Relaxed structures: Fm-3m ThSe(100) on P-3m1 SnS2(0001)

8 cells of ThSe(100) on 12 of SnS2(0001), with [03-1] along [5-4-10]; the film is strained by +4.4% and −4.9% in the plane and +0.5% along its normal. The learned potential PET-MAD placed the film on the substrate, for up to three pairs of terminations. DFT then relaxed up to 6 Å on each side of the interface, with the rest of the substrate held and the rest of the film rigid, and the same atoms of each slab alone.

The interface (96 S, 32 Se, 48 Sn and 32 Th atoms), relaxed in r2SCAN+rVV10:
208
Lattice="-1.832 9.5192 0 -14.6558 0 0 0 0 48" pbc="T T F"
S -12.822 1.06 6.992
S -9.158 1.06 6.992
S -5.494 1.06 6.992
S -1.83 1.06 6.992
S -14.654 4.234 6.992
S -10.99 4.234 6.992
S -7.326 4.234 6.992
S -3.662 4.234 6.992
S -12.822 7.407 6.992
S -9.158 7.407 6.992
S -5.494 7.407 6.992
S -1.83 7.407 6.992
Sn -14.654 0.003 8.456
Sn -10.99 0.003 8.456
Sn -7.326 0.003 8.456
Sn -3.662 0.003 8.456
Sn -12.822 3.176 8.456
Sn -9.158 3.176 8.456
Sn -5.494 3.176 8.456
Sn -1.83 3.176 8.456
Sn -14.654 6.349 8.456
Sn -10.99 6.349 8.456
Sn -7.326 6.349 8.456
Sn -3.662 6.349 8.456
S -14.656 2.118 9.919
S -10.992 2.118 9.919
S -7.328 2.118 9.919
S -3.664 2.118 9.919
S -12.824 5.292 9.919
S -9.16 5.292 9.919
S -5.496 5.292 9.919
S -1.832 5.292 9.919
S -14.656 8.465 9.919
S -10.992 8.465 9.919
S -7.328 8.465 9.919
S -3.664 8.465 9.919
S -12.824 1.058 12.916
S -9.16 1.058 12.916
S -5.496 1.058 12.916
S -1.832 1.058 12.916
S -14.656 4.231 12.916
S -10.992 4.231 12.916
S -7.328 4.231 12.916
S -3.664 4.231 12.916
S -12.824 7.404 12.916
S -9.16 7.404 12.916
S -5.496 7.404 12.916
S -1.832 7.404 12.916
Sn -10.992 0 14.38
Sn -7.328 0 14.38
Sn -3.664 0 14.38
Sn 0 0 14.38
Sn -12.824 3.173 14.38
Sn -9.16 3.173 14.38
Sn -5.496 3.173 14.38
Sn -1.832 3.173 14.38
Sn -14.656 6.346 14.38
Sn -10.992 6.346 14.38
Sn -7.328 6.346 14.38
Sn -3.664 6.346 14.38
S -14.656 2.115 15.844
S -10.992 2.115 15.844
S -7.328 2.115 15.844
S -3.664 2.115 15.844
S -12.824 5.288 15.844
S -9.16 5.288 15.844
S -5.496 5.288 15.844
S -1.832 5.288 15.844
S -14.656 8.461 15.844
S -10.992 8.461 15.844
S -7.328 8.461 15.844
S -3.664 8.461 15.844
S -12.824 1.058 18.844
S -9.16 1.058 18.844
S -5.496 1.058 18.844
S -1.832 1.058 18.844
S -14.656 4.231 18.844
S -10.992 4.231 18.844
S -7.328 4.231 18.844
S -3.664 4.231 18.844
S -12.824 7.404 18.844
S -9.16 7.404 18.844
S -5.496 7.404 18.844
S -1.832 7.404 18.844
Sn -10.992 0 20.308
Sn -7.328 0 20.308
Sn -3.664 0 20.308
Sn 0 0 20.308
Sn -12.824 3.173 20.308
Sn -9.16 3.173 20.308
Sn -5.496 3.173 20.308
Sn -1.832 3.173 20.308
Sn -14.656 6.346 20.308
Sn -10.992 6.346 20.308
Sn -7.328 6.346 20.308
Sn -3.664 6.346 20.308
S -14.656 2.115 21.772
S -10.992 2.115 21.772
S -7.328 2.115 21.772
S -3.664 2.115 21.772
S -12.824 5.288 21.772
S -9.16 5.288 21.772
S -5.496 5.288 21.772
S -1.832 5.288 21.772
S -14.656 8.461 21.772
S -10.992 8.461 21.772
S -7.328 8.461 21.772
S -3.664 8.461 21.772
S -1.809 7.3 24.29
S -3.659 4.232 24.419
S -1.843 1.06 24.478
S -12.754 1.079 24.664
S -5.606 7.467 24.793
S -5.612 0.995 24.861
S -14.522 4.212 24.894
S -12.783 7.438 25.23
S -7.422 4.281 25.327
S -9.304 1.204 25.442
S -11.052 4.335 25.644
S -9.345 7.398 25.582
Sn -1.875 9.34 25.795
Sn -3.556 6.308 25.91
Sn -1.93 3.128 26.025
Sn -3.508 0.101 26.246
Sn -14.922 6.399 26.232
Sn -5.201 3.183 26.279
Sn -7.281 0.186 26.446
Sn -13.003 2.921 26.429
Sn -7.139 6.472 26.524
Sn -11.345 0.039 26.588
Sn -9.16 3.309 26.955
Sn -11.318 6.475 27.182
S -7.206 2.175 28.157
S -7.619 8.898 28.412
S -0.56 1.087 28.75
S -13.628 4.749 28.821
S -5.404 4.713 28.845
S -8.924 5.312 28.902
S -2.203 5.134 29.04
S -4.424 7.949 29.018
S -10.741 9.094 29.226
S -10.602 2.641 29.277
S -13.88 7.98 29.364
S -3.989 1.685 29.85
Th -13.215 2.354 29.776
Th -6.721 6.775 29.787
Th -6.725 0.883 30.447
Th -15.115 6.03 30.692
Th -1.89 0.125 30.808
Th -3.819 4.123 30.817
Th -9.664 4.317 31.221
Th -12.095 8.383 31.269
Se -0.967 3.053 31.88
Se -6.73 4.046 31.884
Se -12.409 5.246 31.936
Se -9.275 7.319 31.863
Se -15.069 9.386 32.036
Se -9.237 1.485 32.128
Se -3.143 6.772 32.096
Se -6.354 8.966 32.164
Se -3.823 3.347 34.677
Se -9.531 4.525 34.691
Se -12.044 8.162 34.691
Th -4.155 0.349 34.821
Th -0.955 2.811 34.796
Th -6.685 3.897 34.81
Se -15.225 5.797 34.846
Th -9.191 7.453 34.793
Th -14.904 8.811 34.801
Th -9.875 1.594 34.884
Se -12.739 2.256 34.904
Th -12.359 5.214 34.853
Th -3.453 6.326 34.861
Se -3.123 9.34 34.87
Se -7.01 0.918 34.959
Se -6.324 6.855 34.988
Se -4.047 0.263 37.697
Se -9.772 1.453 37.697
Se -0.841 2.643 37.697
Se -6.566 3.833 37.697
Se -12.291 5.023 37.697
Se -3.36 6.213 37.697
Se -9.085 7.402 37.697
Se -14.81 8.592 37.697
Th -6.907 0.851 38.013
Th -12.632 2.04 38.013
Th -3.701 3.23 38.013
Th -9.426 4.42 38.013
Th -15.151 5.61 38.013
Th -6.22 6.8 38.013
Th -11.945 7.99 38.013
Th -3.014 9.18 38.013
Th -3.882 0.017 40.545
Th -9.607 1.207 40.545
Th -0.676 2.397 40.545
Th -6.401 3.587 40.545
Th -12.126 4.777 40.545
Th -3.195 5.967 40.545
Th -8.92 7.157 40.545
Th -14.645 8.346 40.545
Se -6.746 0.612 41.119
Se -12.471 1.802 41.119
Se -3.54 2.992 41.119
Se -9.265 4.182 41.119
Se -14.99 5.372 41.119
Se -6.059 6.562 41.119
Se -11.784 7.752 41.119
Se -2.853 8.941 41.119

The strained slab of Fm-3m ThSe(100) alone (32 Se and 32 Th atoms), relaxed in r2SCAN+rVV10:
64
Lattice="-1.832 9.5192 0 -14.6558 0 0 0 0 23.04" pbc="T T F"
Se -4.014 0.204 6.758
Se -9.739 1.394 6.758
Se -0.808 2.584 6.758
Se -6.533 3.774 6.757
Se -12.258 4.964 6.759
Se -3.327 6.154 6.758
Se -9.052 7.343 6.759
Se -14.777 8.533 6.758
Th -6.876 0.796 7.384
Th -12.601 1.986 7.384
Th -3.67 3.176 7.384
Th -9.395 4.365 7.384
Th -15.12 5.556 7.384
Th -6.189 6.745 7.384
Th -11.914 7.936 7.384
Th -2.983 9.125 7.384
Th -4.104 0.353 9.889
Th -9.829 1.543 9.888
Th -0.898 2.733 9.889
Th -6.623 3.922 9.888
Th -12.348 5.113 9.889
Th -3.417 6.302 9.888
Th -9.142 7.492 9.889
Th -14.867 8.682 9.889
Se -6.974 0.961 10.275
Se -12.699 2.151 10.274
Se -3.768 3.341 10.275
Se -9.493 4.531 10.274
Se -15.218 5.721 10.275
Se -6.287 6.911 10.274
Se -12.012 8.101 10.275
Se -3.081 9.291 10.274
Se -4.109 0.368 12.919
Se -9.834 1.558 12.919
Se -0.903 2.748 12.919
Se -6.628 3.938 12.919
Se -12.353 5.128 12.919
Se -3.422 6.318 12.919
Se -9.147 7.508 12.919
Se -14.872 8.698 12.919
Th -6.968 0.956 13.236
Th -12.694 2.146 13.236
Th -3.763 3.336 13.236
Th -9.488 4.526 13.236
Th -15.212 5.715 13.236
Th -6.282 6.905 13.236
Th -12.007 8.095 13.236
Th -3.076 9.285 13.236
Th -3.944 0.122 15.767
Th -9.669 1.312 15.767
Th -0.738 2.502 15.767
Th -6.463 3.692 15.767
Th -12.188 4.882 15.767
Th -3.257 6.072 15.767
Th -8.982 7.262 15.767
Th -14.707 8.452 15.767
Se -6.808 0.717 16.341
Se -12.533 1.907 16.341
Se -3.602 3.097 16.341
Se -9.327 4.287 16.341
Se -15.052 5.477 16.341
Se -6.121 6.667 16.341
Se -11.846 7.857 16.341
Se -2.915 9.047 16.341
